Relaxed surfaces of NiPtO3 (R-3)

Miller indices refer to the conventional cell with roughly a = 5.2 Å, c = 13.8 Å. A slab's termination, or an adsorbate's site, needn't be the most stable one. Unless it was free, the lattice is the bulk crystal's, which may come from another functional.

A (01-12) slab with H2O added as an adsorbate (2 H, 16 Ni, 49 O and 16 Pt atoms, net moment 2 μB), relaxed in r2SCAN+U with the first 24 atoms held:
83
Lattice="10.3295 0 0 0 10.9358 0 0 0 20.2985" pbc="T T F"
O 9.609 2.939 5.849
O 4.478 8.397 5.84
O 3.429 0.204 5.905
O 4.426 2.922 5.899
O 3.529 5.67 5.945
O 9.636 8.384 5.852
O 8.668 0.204 5.978
O 8.686 5.694 5.956
Pt 10.308 1.189 6.223
Pt 0.017 6.631 6.222
Pt 5.169 6.655 6.194
Pt 5.145 1.153 6.334
Ni 2.702 3.694 6.29
Ni 7.885 3.725 6.311
Ni 2.74 9.206 6.271
Ni 7.906 9.17 6.333
O 1.108 4.988 6.845
O 6.286 5.015 6.821
O 1.595 2.175 6.913
O 6.778 2.192 6.946
O 1.647 7.658 6.868
O 6.789 7.651 6.913
O 6.266 10.435 6.908
O 1.059 10.485 6.87
Pt 2.579 0.578 7.659
Pt 7.778 0.59 7.713
Ni 5.221 3.545 7.715
Pt 2.623 6.06 7.677
Pt 7.783 6.067 7.685
Ni 0.023 3.492 7.752
Ni 0.03 8.945 7.756
Ni 5.199 8.928 7.79
O 4.343 1.488 8.1
O 3.382 4.28 8.237
O 4.303 7.022 8.245
O 3.364 9.745 8.194
O 9.401 1.615 8.282
O 8.552 4.299 8.252
O 9.424 7.058 8.269
O 8.558 9.757 8.254
O 1.761 0.562 9.548
O 0.889 3.28 9.528
O 6.041 3.312 9.519
O 0.933 8.722 9.524
O 6.976 0.585 9.587
O 1.766 6.046 9.552
O 6.956 6.052 9.552
O 6.017 8.851 9.695
Ni 5.163 1.408 9.98
Ni 10.313 1.403 10.042
Ni 10.277 6.844 10.049
Pt 2.536 4.268 10.088
Pt 7.708 4.275 10.121
Ni 5.136 6.822 10.05
Pt 2.564 9.732 10.061
Pt 7.768 9.753 10.15
O 3.538 2.67 10.811
O 3.579 8.134 10.776
O 4.088 10.843 10.784
O 8.678 2.666 10.94
O 4.051 5.319 10.924
O 8.748 8.152 10.916
O 9.352 10.744 10.916
O 9.213 5.338 10.974
Ni 2.437 1.134 11.443
Ni 7.552 1.139 11.525
Ni 2.508 6.601 11.463
Ni 7.594 6.656 11.515
Pt 5.157 9.198 11.455
Pt 5.142 3.674 11.563
Pt 10.315 3.696 11.584
Pt 0.026 9.18 11.614
O 1.645 4.641 11.833
O 6.777 4.655 11.841
O 5.813 1.925 11.921
O 5.859 7.407 11.916
O 0.822 7.474 11.894
O 1.828 10.09 11.915
O 6.9 10.138 11.9
O 0.71 1.955 11.958
H 3.116 9.617 12.861
O 4.066 9.492 13.216
H 4.099 8.665 13.716

A (01-12) slab with H2O added as an adsorbate (2 H, 16 Ni, 49 O and 16 Pt atoms, net moment 2 μB), relaxed in r2SCAN+U with the first 24 atoms held:
83
Lattice="10.3295 0 0 0 10.9358 0 0 0 20.2985" pbc="T T F"
O 9.609 2.939 5.849
O 4.478 8.397 5.84
O 3.429 0.204 5.905
O 4.426 2.922 5.899
O 3.529 5.67 5.945
O 9.636 8.384 5.852
O 8.668 0.204 5.978
O 8.686 5.694 5.956
Pt 10.308 1.189 6.223
Pt 0.017 6.631 6.222
Pt 5.169 6.655 6.194
Pt 5.145 1.153 6.334
Ni 2.702 3.694 6.29
Ni 7.885 3.725 6.311
Ni 2.74 9.206 6.271
Ni 7.906 9.17 6.333
O 1.108 4.988 6.845
O 6.286 5.015 6.821
O 1.595 2.175 6.913
O 6.778 2.192 6.946
O 1.647 7.658 6.868
O 6.789 7.651 6.913
O 6.266 10.435 6.908
O 1.059 10.485 6.87
Pt 2.58 0.575 7.668
Pt 7.774 0.588 7.713
Ni 5.219 3.544 7.746
Pt 2.621 6.064 7.665
Pt 7.787 6.068 7.686
Ni 0.029 3.491 7.752
Ni 0.024 8.947 7.757
Ni 5.202 8.93 7.754
O 4.354 1.481 8.116
O 3.378 4.279 8.2
O 8.558 4.296 8.231
O 4.29 7.037 8.221
O 3.368 9.745 8.228
O 9.398 1.612 8.281
O 9.425 7.062 8.274
O 8.553 9.759 8.272
O 0.928 3.269 9.516
O 1.775 6.043 9.539
O 0.895 8.733 9.536
O 1.754 0.564 9.557
O 6.962 0.576 9.578
O 6.968 6.051 9.562
O 6.047 8.773 9.554
O 6.009 3.383 9.66
Ni 5.164 1.342 10.023
Ni 5.13 6.885 10.007
Ni 10.317 6.87 10.044
Ni 10.276 1.375 10.05
Pt 2.564 4.271 10.053
Pt 7.765 4.287 10.128
Pt 2.538 9.727 10.093
Pt 7.711 9.735 10.142
O 3.583 2.652 10.726
O 4.084 5.368 10.797
O 8.742 2.682 10.901
O 9.346 5.273 10.907
O 3.535 8.146 10.865
O 8.679 8.128 10.944
O 4.059 10.79 10.906
O 9.222 10.802 10.987
Ni 2.51 1.128 11.446
Pt 5.154 3.719 11.428
Ni 7.604 1.186 11.525
Ni 2.434 6.598 11.46
Ni 7.536 6.605 11.509
Pt 0.024 3.712 11.601
Pt 5.144 9.145 11.592
Pt 10.321 9.16 11.595
O 1.653 10.104 11.839
O 5.853 1.926 11.879
O 0.825 2.006 11.889
O 1.828 4.622 11.908
O 6.891 4.665 11.877
O 6.785 10.121 11.864
O 0.707 7.417 11.967
O 5.817 7.402 11.969
H 3.122 4.128 12.847
O 4.072 3.985 13.196
H 4.099 3.145 13.674

A (01-12) slab with H2O added as an adsorbate (2 H, 16 Ni, 49 O and 16 Pt atoms, net moment 2 μB), relaxed in r2SCAN+U with the first 24 atoms held:
83
Lattice="10.3295 0 0 0 10.9358 0 0 0 20.2985" pbc="T T F"
O 9.609 2.939 5.849
O 4.478 8.397 5.84
O 3.429 0.204 5.905
O 4.426 2.922 5.899
O 3.529 5.67 5.945
O 9.636 8.384 5.852
O 8.668 0.204 5.978
O 8.686 5.694 5.956
Pt 10.308 1.189 6.223
Pt 0.017 6.631 6.222
Pt 5.169 6.655 6.194
Pt 5.145 1.153 6.334
Ni 2.702 3.694 6.29
Ni 7.885 3.725 6.311
Ni 2.74 9.206 6.271
Ni 7.906 9.17 6.333
O 1.108 4.988 6.845
O 6.286 5.015 6.821
O 1.595 2.175 6.913
O 6.778 2.192 6.946
O 1.647 7.658 6.868
O 6.789 7.651 6.913
O 6.266 10.435 6.908
O 1.059 10.485 6.87
Pt 2.584 0.571 7.668
Pt 7.774 0.595 7.702
Ni 5.21 3.548 7.717
Pt 2.622 6.056 7.677
Pt 7.783 6.071 7.682
Ni 0.039 3.493 7.763
Ni 0.04 8.941 7.779
Ni 5.198 8.926 7.762
O 4.346 1.479 8.108
O 3.375 4.278 8.242
O 8.554 4.299 8.235
O 4.289 7.023 8.246
O 3.365 9.739 8.214
O 8.554 9.759 8.242
O 9.399 1.63 8.26
O 9.434 7.06 8.264
O 6.034 3.305 9.516
O 6.934 6.051 9.546
O 1.792 0.577 9.573
O 6.948 0.582 9.561
O 0.885 3.282 9.575
O 1.781 6.057 9.552
O 6.056 8.762 9.557
O 0.808 8.842 9.67
Ni 5.162 1.397 9.996
Ni 10.313 1.411 10.001
Ni 10.299 6.848 10.035
Ni 5.117 6.862 10.044
Pt 2.541 4.283 10.122
Pt 7.701 4.274 10.092
Pt 2.572 9.736 10.109
Pt 7.723 9.743 10.099
O 3.548 2.674 10.84
O 8.692 2.678 10.906
O 4.065 5.344 10.948
O 9.217 5.353 10.909
O 3.567 8.143 10.886
O 8.702 8.148 10.883
O 4.126 10.797 10.888
O 9.275 10.822 10.852
Ni 2.537 1.081 11.479
Ni 7.596 1.149 11.475
Ni 2.451 6.616 11.516
Ni 7.598 6.62 11.483
Pt 0.004 9.182 11.533
Pt 5.153 3.69 11.561
Pt 10.27 3.781 11.574
Pt 5.183 9.155 11.59
O 6.797 4.672 11.827
O 5.856 1.947 11.911
O 1.678 4.7 11.866
O 0.728 7.441 11.918
O 1.756 10.109 11.886
O 6.852 10.134 11.86
O 0.812 1.962 11.997
O 5.888 7.432 11.987
H 0.361 1.487 12.705
H 8.673 9.494 13.226
O 9.633 9.624 13.286

A (01-12) slab (16 Ni, 48 O and 16 Pt atoms, net moment 2 μB), relaxed in r2SCAN+U with the first 24 atoms held:
80
Lattice="10.3295 0 0 0 10.9358 0 0 0 20.2985" pbc="T T F"
O 9.609 2.939 5.849
O 4.478 8.397 5.84
O 3.429 0.204 5.905
O 4.426 2.922 5.899
O 3.529 5.67 5.945
O 9.636 8.384 5.852
O 8.668 0.204 5.978
O 8.686 5.694 5.956
Pt 10.308 1.189 6.223
Pt 0.017 6.631 6.222
Pt 5.169 6.655 6.194
Pt 5.145 1.153 6.334
Ni 2.702 3.694 6.29
Ni 7.885 3.725 6.311
Ni 2.74 9.206 6.271
Ni 7.906 9.17 6.333
O 1.108 4.988 6.845
O 6.286 5.015 6.821
O 1.595 2.175 6.913
O 6.778 2.192 6.946
O 1.647 7.658 6.868
O 6.789 7.651 6.913
O 6.266 10.435 6.908
O 1.059 10.485 6.87
Pt 2.584 0.574 7.665
Pt 7.773 0.597 7.706
Ni 5.216 3.545 7.717
Pt 2.623 6.057 7.675
Pt 7.782 6.071 7.683
Ni 0.03 3.491 7.754
Ni 0.018 8.942 7.754
Ni 5.201 8.926 7.76
O 4.343 1.482 8.107
O 3.385 4.285 8.245
O 8.551 4.299 8.239
O 4.287 7.024 8.246
O 3.377 9.75 8.214
O 8.556 9.761 8.246
O 9.4 1.623 8.272
O 9.442 7.058 8.27
O 0.906 3.291 9.529
O 6.027 3.305 9.518
O 6.933 6.047 9.543
O 1.784 6.059 9.545
O 1.787 0.573 9.559
O 6.944 0.59 9.567
O 6.052 8.762 9.552
O 0.832 8.841 9.67
Ni 5.149 1.395 10.008
Ni 10.307 1.401 10.038
Ni 5.123 6.865 10.046
Pt 2.548 4.285 10.105
Pt 7.698 4.27 10.1
Ni 10.28 6.785 10.053
Pt 7.715 9.749 10.105
Pt 2.587 9.754 10.111
O 3.536 2.673 10.843
O 8.69 2.687 10.909
O 9.201 5.328 10.948
O 8.709 8.147 10.851
O 3.576 8.158 10.882
O 4.107 10.801 10.895
O 9.243 10.824 10.898
O 4.057 5.348 10.953
Pt 0.026 9.17 11.445
Ni 2.415 1.134 11.486
Ni 7.605 1.158 11.497
Ni 2.461 6.639 11.493
Ni 7.605 6.62 11.48
Pt 5.144 3.685 11.566
Pt 10.319 3.704 11.577
Pt 5.184 9.159 11.591
O 1.645 4.647 11.841
O 6.784 4.667 11.826
O 6.831 10.145 11.845
O 5.852 1.943 11.911
O 0.732 7.392 11.881
O 1.738 10.119 11.874
O 0.694 1.959 11.958
O 5.889 7.426 11.974

A (01-12) slab with NH3 added as an adsorbate (3 H, 1 N, 16 Ni, 48 O and 16 Pt atoms, net moment 2 μB), relaxed in r2SCAN+U with the first 24 atoms held:
84
Lattice="10.3295 0 0 0 10.9358 0 0 0 20.2985" pbc="T T F"
O 9.609 2.939 5.849
O 4.478 8.397 5.84
O 3.429 0.204 5.905
O 4.426 2.922 5.899
O 3.529 5.67 5.945
O 9.636 8.384 5.852
O 8.668 0.204 5.978
O 8.686 5.694 5.956
Pt 10.308 1.189 6.223
Pt 0.017 6.631 6.222
Pt 5.169 6.655 6.194
Pt 5.145 1.153 6.334
Ni 2.702 3.694 6.29
Ni 7.885 3.725 6.311
Ni 2.74 9.206 6.271
Ni 7.906 9.17 6.333
O 1.108 4.988 6.845
O 6.286 5.015 6.821
O 1.595 2.175 6.913
O 6.778 2.192 6.946
O 1.647 7.658 6.868
O 6.789 7.651 6.913
O 6.266 10.435 6.908
O 1.059 10.485 6.87
Pt 2.583 0.571 7.669
Pt 7.773 0.596 7.702
Ni 5.211 3.548 7.716
Pt 2.624 6.054 7.677
Pt 7.784 6.072 7.681
Ni 0.039 3.493 7.763
Ni 0.038 8.939 7.779
Ni 5.199 8.924 7.763
O 4.344 1.479 8.108
O 3.377 4.275 8.233
O 8.554 4.3 8.234
O 4.29 7.023 8.245
O 3.362 9.738 8.222
O 8.555 9.763 8.247
O 9.397 1.631 8.26
O 9.438 7.06 8.263
O 6.032 3.306 9.516
O 1.785 6.05 9.547
O 6.934 6.055 9.543
O 1.787 0.573 9.575
O 6.945 0.587 9.562
O 0.886 3.279 9.573
O 6.062 8.764 9.558
O 0.79 8.859 9.682
Ni 5.159 1.401 9.996
Ni 10.306 1.414 10.003
Ni 10.312 6.844 10.038
Ni 5.118 6.863 10.042
Pt 2.546 4.277 10.115
Pt 7.7 4.276 10.091
Pt 2.567 9.731 10.111
Pt 7.724 9.751 10.104
O 3.554 2.67 10.838
O 8.69 2.685 10.901
O 4.073 5.339 10.936
O 9.215 5.355 10.903
O 3.573 8.145 10.882
O 8.711 8.157 10.866
O 4.123 10.797 10.881
O 9.259 10.846 10.882
Ni 2.542 1.087 11.468
Ni 7.589 1.161 11.467
Ni 2.451 6.607 11.504
Ni 7.6 6.628 11.465
Pt 0 9.183 11.546
Pt 5.154 3.692 11.561
Pt 10.274 3.787 11.571
Pt 5.182 9.156 11.588
O 6.799 4.675 11.828
O 5.855 1.95 11.921
O 1.694 4.688 11.872
O 0.731 7.405 11.903
O 1.752 10.106 11.895
O 6.848 10.141 11.862
O 0.825 1.971 11.997
O 5.897 7.434 11.995
H 0.364 1.503 12.701
N 9.64 9.457 13.313
H 8.632 9.477 13.446
H 10.186 9.188 14.121

A (01-12) slab with NH3 added as an adsorbate (3 H, 1 N, 16 Ni, 48 O and 16 Pt atoms, net moment 2 μB), relaxed in r2SCAN+U with the first 24 atoms held:
84
Lattice="10.3295 0 0 0 10.9358 0 0 0 20.2985" pbc="T T F"
O 9.609 2.939 5.849
O 4.478 8.397 5.84
O 3.429 0.204 5.905
O 4.426 2.922 5.899
O 3.529 5.67 5.945
O 9.636 8.384 5.852
O 8.668 0.204 5.978
O 8.686 5.694 5.956
Pt 10.308 1.189 6.223
Pt 0.017 6.631 6.222
Pt 5.169 6.655 6.194
Pt 5.145 1.153 6.334
Ni 2.702 3.694 6.29
Ni 7.885 3.725 6.311
Ni 2.74 9.206 6.271
Ni 7.906 9.17 6.333
O 1.108 4.988 6.845
O 6.286 5.015 6.821
O 1.595 2.175 6.913
O 6.778 2.192 6.946
O 1.647 7.658 6.868
O 6.789 7.651 6.913
O 6.266 10.435 6.908
O 1.059 10.485 6.87
Pt 2.584 0.571 7.666
Pt 7.772 0.595 7.705
Ni 5.216 3.545 7.715
Pt 2.624 6.057 7.677
Pt 7.783 6.071 7.685
Ni 0.029 3.495 7.753
Ni 0.04 8.94 7.784
Ni 5.202 8.926 7.759
O 4.345 1.481 8.108
O 8.548 4.298 8.24
O 4.289 7.024 8.246
O 3.37 9.739 8.213
O 8.549 9.759 8.236
O 9.398 1.628 8.264
O 3.386 4.283 8.25
O 9.442 7.052 8.267
O 0.907 3.285 9.533
O 6.022 3.31 9.521
O 1.791 0.568 9.562
O 6.941 0.579 9.568
O 1.793 6.051 9.551
O 6.926 6.054 9.55
O 6.072 8.754 9.552
O 0.843 8.832 9.664
Ni 5.157 1.41 10.007
Ni 10.302 1.403 10.019
Ni 10.313 6.828 10.047
Ni 5.109 6.869 10.048
Pt 2.549 4.278 10.11
Pt 7.694 4.272 10.099
Pt 2.595 9.744 10.112
Pt 7.731 9.742 10.103
O 3.534 2.658 10.849
O 8.735 8.147 10.823
O 4.19 10.75 10.84
O 8.677 2.685 10.908
O 9.212 5.332 10.924
O 3.587 8.142 10.882
O 9.259 10.83 10.855
O 4.057 5.34 10.962
Ni 7.593 1.133 11.482
Ni 2.37 1.153 11.463
Ni 2.451 6.644 11.492
Ni 7.644 6.625 11.453
Pt 0.022 9.184 11.48
Pt 5.147 3.686 11.571
Pt 10.306 3.705 11.574
Pt 5.18 9.195 11.596
O 1.64 4.634 11.846
O 6.791 4.671 11.834
O 5.85 1.945 11.921
O 0.728 7.386 11.92
O 5.96 7.491 11.948
O 1.758 10.126 11.883
O 6.956 10.121 11.925
O 0.662 1.949 11.98
H 8.497 9.605 13.147
N 9.505 9.47 13.318
H 9.896 10.296 13.762
H 9.67 8.657 13.905

A (01-12) slab with NH3 added as an adsorbate (3 H, 1 N, 16 Ni, 48 O and 16 Pt atoms, net moment 2 μB), relaxed in r2SCAN+U with the first 24 atoms held:
84
Lattice="10.3295 0 0 0 10.9358 0 0 0 20.2985" pbc="T T F"
O 9.609 2.939 5.849
O 4.478 8.397 5.84
O 3.429 0.204 5.905
O 4.426 2.922 5.899
O 3.529 5.67 5.945
O 9.636 8.384 5.852
O 8.668 0.204 5.978
O 8.686 5.694 5.956
Pt 10.308 1.189 6.223
Pt 0.017 6.631 6.222
Pt 5.169 6.655 6.194
Pt 5.145 1.153 6.334
Ni 2.702 3.694 6.29
Ni 7.885 3.725 6.311
Ni 2.74 9.206 6.271
Ni 7.906 9.17 6.333
O 1.108 4.988 6.845
O 6.286 5.015 6.821
O 1.595 2.175 6.913
O 6.778 2.192 6.946
O 1.647 7.658 6.868
O 6.789 7.651 6.913
O 6.266 10.435 6.908
O 1.059 10.485 6.87
Pt 2.579 0.578 7.659
Pt 7.774 0.589 7.711
Ni 5.222 3.545 7.716
Pt 2.624 6.06 7.674
Pt 7.783 6.069 7.685
Ni 0.025 3.493 7.753
Ni 0.029 8.944 7.76
Ni 5.2 8.927 7.792
O 4.344 1.487 8.102
O 3.386 4.282 8.238
O 8.553 4.301 8.25
O 4.296 7.022 8.249
O 3.368 9.748 8.209
O 9.397 1.615 8.279
O 9.424 7.059 8.271
O 8.551 9.756 8.252
O 1.752 0.571 9.54
O 0.901 3.279 9.523
O 6.044 3.315 9.522
O 1.767 6.045 9.543
O 6.951 6.058 9.55
O 0.92 8.726 9.536
O 6.962 0.579 9.58
O 5.988 8.836 9.675
Ni 5.168 1.409 9.989
Ni 10.284 1.397 10.045
Ni 10.294 6.863 10.05
Pt 2.544 4.276 10.089
Pt 7.709 4.283 10.116
Ni 5.128 6.841 10.06
Pt 2.557 9.746 10.072
Pt 7.749 9.747 10.138
O 3.549 2.681 10.808
O 3.555 8.148 10.821
O 4.072 10.861 10.825
O 8.683 2.681 10.933
O 4.049 5.329 10.938
O 8.75 8.162 10.909
O 9.276 10.801 10.947
O 9.222 5.345 10.959
Ni 2.422 1.174 11.407
Ni 2.434 6.623 11.438
Ni 7.588 1.125 11.519
Ni 7.606 6.663 11.502
Pt 5.165 9.2 11.483
Pt 5.151 3.684 11.566
Pt 10.316 3.71 11.569
Pt 0.036 9.184 11.582
O 1.647 4.646 11.827
O 6.786 4.663 11.843
O 5.832 1.929 11.925
O 5.879 7.412 11.928
O 1.726 10.116 11.864
O 6.902 10.124 11.901
O 0.71 1.956 11.951
O 0.748 7.443 11.998
H 3.35 9.595 13.237
N 4.361 9.466 13.345
H 4.765 10.284 13.792
H 4.558 8.64 13.903

A (01-12) slab (16 Ni, 48 O and 16 Pt atoms, net moment 2 μB), relaxed in r2SCAN+U with the first 24 atoms held:
80
Lattice="10.3295 0 0 0 10.9358 0 0 0 20.2985" pbc="T T F"
O 9.609 2.939 5.849
O 4.478 8.397 5.84
O 3.429 0.204 5.905
O 4.426 2.922 5.899
O 3.529 5.67 5.945
O 9.636 8.384 5.852
O 8.668 0.204 5.978
O 8.686 5.694 5.956
Pt 10.308 1.189 6.223
Pt 0.017 6.631 6.222
Pt 5.169 6.655 6.194
Pt 5.145 1.153 6.334
Ni 2.702 3.694 6.29
Ni 7.885 3.725 6.311
Ni 2.74 9.206 6.271
Ni 7.906 9.17 6.333
O 1.108 4.988 6.845
O 6.286 5.015 6.821
O 1.595 2.175 6.913
O 6.778 2.192 6.946
O 1.647 7.658 6.868
O 6.789 7.651 6.913
O 6.266 10.435 6.908
O 1.059 10.485 6.87
Pt 2.586 0.574 7.664
Pt 7.774 0.595 7.706
Ni 5.216 3.545 7.715
Pt 2.623 6.055 7.676
Pt 7.783 6.072 7.686
Ni 0.027 3.492 7.755
Ni 0.018 8.943 7.754
Ni 5.206 8.926 7.758
O 4.345 1.483 8.106
O 3.384 4.282 8.247
O 8.547 4.299 8.243
O 4.288 7.022 8.245
O 3.379 9.745 8.207
O 8.557 9.759 8.23
O 9.398 1.625 8.269
O 9.446 7.057 8.269
O 0.9 3.287 9.533
O 6.019 3.313 9.52
O 1.786 6.053 9.546
O 6.075 8.756 9.545
O 1.795 0.573 9.562
O 6.951 0.581 9.57
O 6.932 6.054 9.554
O 0.846 8.851 9.672
Ni 5.166 1.412 10.002
Ni 10.296 1.4 10.032
Ni 10.291 6.785 10.049
Ni 5.113 6.867 10.045
Pt 2.545 4.277 10.109
Pt 7.691 4.27 10.107
Pt 2.604 9.75 10.107
Pt 7.734 9.743 10.107
O 3.529 2.659 10.847
O 8.744 8.148 10.82
O 4.188 10.747 10.821
O 8.669 2.678 10.923
O 9.201 5.328 10.944
O 3.582 8.137 10.875
O 9.265 10.817 10.88
O 4.054 5.338 10.961
Pt 0.043 9.173 11.443
Ni 7.594 1.115 11.522
Ni 2.371 1.154 11.475
Ni 2.459 6.635 11.498
Ni 7.651 6.632 11.481
Pt 5.143 3.683 11.571
Pt 10.303 3.699 11.579
Pt 5.18 9.194 11.584
O 1.636 4.634 11.842
O 6.785 4.668 11.836
O 5.839 1.936 11.911
O 0.732 7.387 11.886
O 5.951 7.488 11.929
O 1.767 10.126 11.876
O 6.938 10.12 11.897
O 0.664 1.951 11.969
